Relaxed structures from a DFT study of the etch step (*Si)2(*SiH)SiF + H2O(g) → (*Si)(*SiH)SiF(OH) + *SiH (H2O breaking the Si-Si back bond) on Si(100)-(2×1), with one H on each dimer atom

They can include metastable forms and reference structures, such as a clean host or a free molecule. Learned potentials proposed many of the starting structures, and made any amorphous part.

A slab (FH25OSi56), relaxed in r2SCAN+rVV10 with the first 32 atoms held:
83
Lattice="10.8715 0 0 0 10.8715 0 0 0 25" pbc="T T F"
H 0.806 0.806 6.005
H 6.239 0.804 6
H 1.912 1.912 6.005
H 7.35 1.914 6
H 3.524 3.524 6.005
H 8.957 3.522 6
H 4.63 4.63 6.005
H 10.068 4.632 6
H 0.804 6.239 6
H 6.242 6.242 6.005
H 7.348 7.348 6.005
H 1.914 7.35 6
H 3.522 8.957 6
H 8.959 8.959 6.005
H 4.632 10.068 6
H 10.066 10.066 6.005
Si 0 0 6.928
Si 5.436 0 6.928
Si 2.718 2.718 6.928
Si 8.154 2.718 6.928
Si 0 5.436 6.928
Si 5.436 5.436 6.928
Si 2.718 8.154 6.928
Si 8.154 8.154 6.928
Si 4.077 1.359 8.287
Si 9.513 1.359 8.287
Si 1.359 4.077 8.287
Si 6.795 4.077 8.287
Si 4.077 6.795 8.287
Si 9.513 6.795 8.287
Si 1.359 9.513 8.287
Si 6.795 9.513 8.287
Si 8.131 0.022 9.643
Si 5.46 2.694 9.644
Si 10.85 2.741 9.643
Si 8.174 5.414 9.643
Si 2.695 5.459 9.644
Si 0.024 8.131 9.643
Si 5.411 8.176 9.643
Si 2.74 10.85 9.643
Si 1.359 1.36 10.92
Si 4.079 4.077 10.917
Si 6.79 6.793 10.92
Si 9.514 9.513 10.917
Si 6.794 1.355 11.084
Si 9.512 4.078 11.079
Si 1.364 6.799 11.084
Si 4.072 9.51 11.082
Si 2.726 2.717 12.235
Si 5.43 5.434 12.241
Si 8.152 8.154 12.23
Si 0.005 10.867 12.236
Si 8.158 2.716 12.478
Si 0 5.44 12.476
Si 2.717 8.157 12.493
Si 5.434 10.862 12.482
Si 9.59 1.284 13.718
Si 4.002 1.423 13.725
Si 1.424 3.999 13.718
Si 6.728 4.148 13.719
Si 4.156 6.734 13.738
Si 9.435 6.869 13.719
Si 6.866 9.428 13.724
Si 1.286 9.59 13.737
Si 0.505 2.21 14.942
Si 4.95 3.202 14.934
Si 3.246 4.903 14.9
Si 7.653 5.937 14.941
Si 10.347 8.67 14.931
Si 8.649 10.372 14.936
Si 2.209 0.511 14.952
Si 5.954 7.64 14.959
H 0.124 2.596 16.332
H 5.3 2.854 16.343
H 8.04 5.553 16.331
H 10.693 8.298 16.34
H 8.279 10.746 16.334
H 2.579 0.155 16.352
F 2.849 5.293 16.435
H 5.605 8.012 16.358
O 2.774 8.155 16.398
H 2.786 7.236 16.691
H 1.922 8.49 16.696

A slab (FH25OSi56), relaxed in r2SCAN+rVV10 with the first 32 atoms held:
83
Lattice="10.8715 0 0 0 10.8715 0 0 0 25" pbc="T T F"
H 0.806 0.806 6.005
H 6.239 0.804 6
H 1.912 1.912 6.005
H 7.35 1.914 6
H 3.524 3.524 6.005
H 8.957 3.522 6
H 4.63 4.63 6.005
H 10.068 4.632 6
H 0.804 6.239 6
H 6.242 6.242 6.005
H 7.348 7.348 6.005
H 1.914 7.35 6
H 3.522 8.957 6
H 8.959 8.959 6.005
H 4.632 10.068 6
H 10.066 10.066 6.005
Si 0 0 6.928
Si 5.436 0 6.928
Si 2.718 2.718 6.928
Si 8.154 2.718 6.928
Si 0 5.436 6.928
Si 5.436 5.436 6.928
Si 2.718 8.154 6.928
Si 8.154 8.154 6.928
Si 4.077 1.359 8.287
Si 9.513 1.359 8.287
Si 1.359 4.077 8.287
Si 6.795 4.077 8.287
Si 4.077 6.795 8.287
Si 9.513 6.795 8.287
Si 1.359 9.513 8.287
Si 6.795 9.513 8.287
Si 8.132 0.022 9.643
Si 5.46 2.694 9.643
Si 10.849 2.742 9.644
Si 8.175 5.413 9.643
Si 2.695 5.458 9.643
Si 0.023 8.13 9.643
Si 5.412 8.176 9.643
Si 2.739 10.852 9.643
Si 1.36 1.364 10.921
Si 4.076 4.074 10.917
Si 6.794 6.795 10.92
Si 9.512 9.511 10.918
Si 6.798 1.359 11.084
Si 9.514 4.081 11.082
Si 1.354 6.789 11.084
Si 4.075 9.514 11.079
Si 0 0 12.231
Si 2.72 2.723 12.242
Si 5.437 5.428 12.235
Si 8.159 8.149 12.237
Si 8.163 2.719 12.483
Si 10.868 5.436 12.493
Si 2.713 8.154 12.475
Si 5.438 10.868 12.478
Si 9.597 1.286 13.725
Si 4.005 1.426 13.721
Si 1.419 3.996 13.738
Si 6.729 4.15 13.726
Si 4.154 6.73 13.717
Si 9.437 6.868 13.738
Si 6.871 9.436 13.718
Si 1.284 9.588 13.72
Si 2.217 0.499 14.941
Si 4.948 3.205 14.937
Si 3.247 4.91 14.9
Si 7.641 5.946 14.949
Si 5.943 7.649 14.941
Si 10.357 8.675 14.935
Si 8.654 10.374 14.937
Si 0.514 2.197 14.961
H 2.6 0.112 16.331
H 5.298 2.856 16.346
H 5.558 8.03 16.332
H 10.73 8.327 16.341
H 8.279 10.746 16.334
H 0.142 2.543 16.359
F 2.849 5.318 16.43
O 10.868 5.37 16.38
H 7.997 5.578 16.351
H 0.912 5.438 16.677
H 10.43 6.139 16.758

A slab (FH25OSi56), relaxed in r2SCAN+rVV10 with the first 32 atoms held:
83
Lattice="10.8715 0 0 0 10.8715 0 0 0 25" pbc="T T F"
H 0.806 0.806 6.005
H 6.239 0.804 6
H 1.912 1.912 6.005
H 7.35 1.914 6
H 3.524 3.524 6.005
H 8.957 3.522 6
H 4.63 4.63 6.005
H 10.068 4.632 6
H 0.804 6.239 6
H 6.242 6.242 6.005
H 7.348 7.348 6.005
H 1.914 7.35 6
H 3.522 8.957 6
H 8.959 8.959 6.005
H 4.632 10.068 6
H 10.066 10.066 6.005
Si 0 0 6.928
Si 5.436 0 6.928
Si 2.718 2.718 6.928
Si 8.154 2.718 6.928
Si 0 5.436 6.928
Si 5.436 5.436 6.928
Si 2.718 8.154 6.928
Si 8.154 8.154 6.928
Si 4.077 1.359 8.287
Si 9.513 1.359 8.287
Si 1.359 4.077 8.287
Si 6.795 4.077 8.287
Si 4.077 6.795 8.287
Si 9.513 6.795 8.287
Si 1.359 9.513 8.287
Si 6.795 9.513 8.287
Si 8.132 0.022 9.643
Si 5.46 2.694 9.643
Si 10.849 2.743 9.643
Si 8.175 5.413 9.643
Si 2.695 5.458 9.643
Si 0.023 8.13 9.643
Si 5.413 8.176 9.643
Si 2.739 10.851 9.643
Si 1.36 1.363 10.92
Si 4.076 4.074 10.917
Si 6.794 6.795 10.921
Si 9.512 9.51 10.918
Si 6.799 1.36 11.084
Si 9.515 4.081 11.082
Si 1.354 6.789 11.084
Si 4.075 9.513 11.078
Si 0 0.001 12.23
Si 2.719 2.722 12.241
Si 5.437 5.427 12.235
Si 8.159 8.148 12.238
Si 8.163 2.719 12.483
Si 10.868 5.436 12.493
Si 2.713 8.154 12.475
Si 5.438 10.867 12.478
Si 9.597 1.286 13.725
Si 4.006 1.425 13.719
Si 1.418 3.997 13.737
Si 6.73 4.151 13.726
Si 4.153 6.73 13.718
Si 9.438 6.867 13.74
Si 6.87 9.435 13.718
Si 1.285 9.589 13.719
Si 2.218 0.499 14.94
Si 4.949 3.205 14.936
Si 3.248 4.909 14.899
Si 5.943 7.648 14.942
Si 10.357 8.676 14.934
Si 8.654 10.374 14.936
Si 0.514 2.197 14.96
Si 7.641 5.945 14.952
H 2.601 0.112 16.33
H 5.297 2.855 16.345
H 5.557 8.03 16.333
H 10.73 8.333 16.342
H 8.28 10.746 16.333
H 0.144 2.543 16.36
F 2.85 5.31 16.432
O 10.865 5.371 16.392
H 7.993 5.576 16.354
H 0.914 5.393 16.682
H 10.478 6.175 16.752

A slab (FH25OSi56), relaxed in r2SCAN+rVV10 with the first 32 atoms held:
83
Lattice="10.8715 0 0 0 10.8715 0 0 0 25" pbc="T T F"
H 0.806 0.806 6.005
H 6.239 0.804 6
H 1.912 1.912 6.005
H 7.35 1.914 6
H 3.524 3.524 6.005
H 8.957 3.522 6
H 4.63 4.63 6.005
H 10.068 4.632 6
H 0.804 6.239 6
H 6.242 6.242 6.005
H 7.348 7.348 6.005
H 1.914 7.35 6
H 3.522 8.957 6
H 8.959 8.959 6.005
H 4.632 10.068 6
H 10.066 10.066 6.005
Si 0 0 6.928
Si 5.436 0 6.928
Si 2.718 2.718 6.928
Si 8.154 2.718 6.928
Si 0 5.436 6.928
Si 5.436 5.436 6.928
Si 2.718 8.154 6.928
Si 8.154 8.154 6.928
Si 4.077 1.359 8.287
Si 9.513 1.359 8.287
Si 1.359 4.077 8.287
Si 6.795 4.077 8.287
Si 4.077 6.795 8.287
Si 9.513 6.795 8.287
Si 1.359 9.513 8.287
Si 6.795 9.513 8.287
Si 2.727 0.009 9.635
Si 8.127 0.023 9.641
Si 5.449 2.694 9.645
Si 2.692 5.455 9.645
Si 0.023 8.117 9.642
Si 5.418 8.171 9.635
Si 10.854 2.743 9.654
Si 8.197 5.403 9.65
Si 4.052 4.06 10.928
Si 6.803 6.784 10.907
Si 9.508 9.5 10.902
Si 1.366 1.384 10.953
Si 4.083 9.549 11.027
Si 6.789 1.364 11.08
Si 9.542 4.08 11.117
Si 1.356 6.78 11.091
Si 5.438 5.411 12.206
Si 8.16 8.136 12.228
Si 10.856 10.863 12.211
Si 2.723 2.733 12.318
Si 2.706 8.225 12.395
Si 8.141 2.724 12.481
Si 5.432 10.859 12.469
Si 0.046 5.419 12.564
Si 4.197 6.843 13.562
Si 9.541 1.24 13.689
Si 6.694 4.15 13.73
Si 9.43 6.859 13.737
Si 6.867 9.421 13.707
Si 1.266 9.582 13.7
Si 4.007 1.383 13.751
Si 1.438 3.949 13.888
H 3.27 5.936 14.305
Si 0.421 2.113 14.948
Si 7.627 5.938 14.949
Si 5.933 7.648 14.928
Si 10.358 8.653 14.938
Si 8.642 10.342 14.933
Si 2.181 0.466 14.952
Si 5.052 3.067 15.02
Si 3.048 4.202 15.687
H 2.545 0.05 16.337
H 10.854 2.439 16.333
H 5.647 2.521 16.278
H 7.985 5.568 16.349
H 3.399 6.342 16.341
H 5.486 8.024 16.303
H 10.751 8.289 16.331
H 8.264 10.737 16.322
O 3.097 5.5 16.686
F 2.544 3.097 16.751

A slab (FH25OSi56), relaxed in r2SCAN+rVV10 with the first 32 atoms held:
83
Lattice="10.8715 0 0 0 10.8715 0 0 0 25" pbc="T T F"
H 0.806 0.806 6.006
H 6.239 0.804 6
H 1.912 1.912 6.006
H 7.35 1.914 6
H 3.524 3.524 6.006
H 8.957 3.522 6
H 4.63 4.63 6.006
H 10.068 4.632 6
H 0.804 6.239 6
H 6.242 6.242 6.006
H 7.348 7.348 6.006
H 1.914 7.35 6
H 3.522 8.957 6
H 8.959 8.959 6.006
H 4.632 10.068 6
H 10.066 10.066 6.006
Si 0 0 6.928
Si 5.436 0 6.928
Si 2.718 2.718 6.928
Si 8.154 2.718 6.928
Si 0 5.436 6.928
Si 5.436 5.436 6.928
Si 2.718 8.154 6.928
Si 8.154 8.154 6.928
Si 4.077 1.359 8.287
Si 9.513 1.359 8.287
Si 1.359 4.077 8.287
Si 6.795 4.077 8.287
Si 4.077 6.795 8.287
Si 9.513 6.795 8.287
Si 1.359 9.513 8.287
Si 6.795 9.513 8.287
Si 2.729 0.006 9.637
Si 8.127 0.024 9.642
Si 5.449 2.695 9.646
Si 8.197 5.404 9.647
Si 2.692 5.455 9.645
Si 0.023 8.119 9.642
Si 5.417 8.173 9.635
Si 10.854 2.742 9.654
Si 4.056 4.066 10.928
Si 6.808 6.787 10.903
Si 9.51 9.502 10.903
Si 1.367 1.383 10.951
Si 4.081 9.545 11.034
Si 6.788 1.362 11.081
Si 9.539 4.079 11.113
Si 1.358 6.783 11.091
Si 5.44 5.424 12.201
Si 8.159 8.139 12.227
Si 10.859 10.863 12.214
Si 2.724 2.733 12.31
Si 2.71 8.216 12.407
Si 8.14 2.723 12.48
Si 5.433 10.857 12.473
Si 0.038 5.424 12.554
Si 4.194 6.828 13.581
Si 9.537 1.237 13.69
Si 4.006 1.388 13.75
Si 6.697 4.159 13.722
Si 9.427 6.861 13.736
Si 6.858 9.409 13.711
Si 1.268 9.581 13.703
Si 1.422 3.946 13.868
H 3.271 5.874 14.264
Si 0.419 2.114 14.945
Si 7.624 5.943 14.949
Si 5.919 7.642 14.946
Si 10.357 8.654 14.937
Si 8.635 10.337 14.93
Si 2.182 0.47 14.952
Si 5.041 3.089 15.005
Si 3.041 4.253 15.629
H 2.545 0.063 16.34
H 10.859 2.449 16.331
H 5.614 2.565 16.283
H 7.992 5.56 16.344
H 5.501 8.038 16.321
H 10.745 8.29 16.332
H 8.262 10.734 16.32
O 3.112 5.641 16.519
F 2.55 3.186 16.76
H 2.955 5.495 17.457
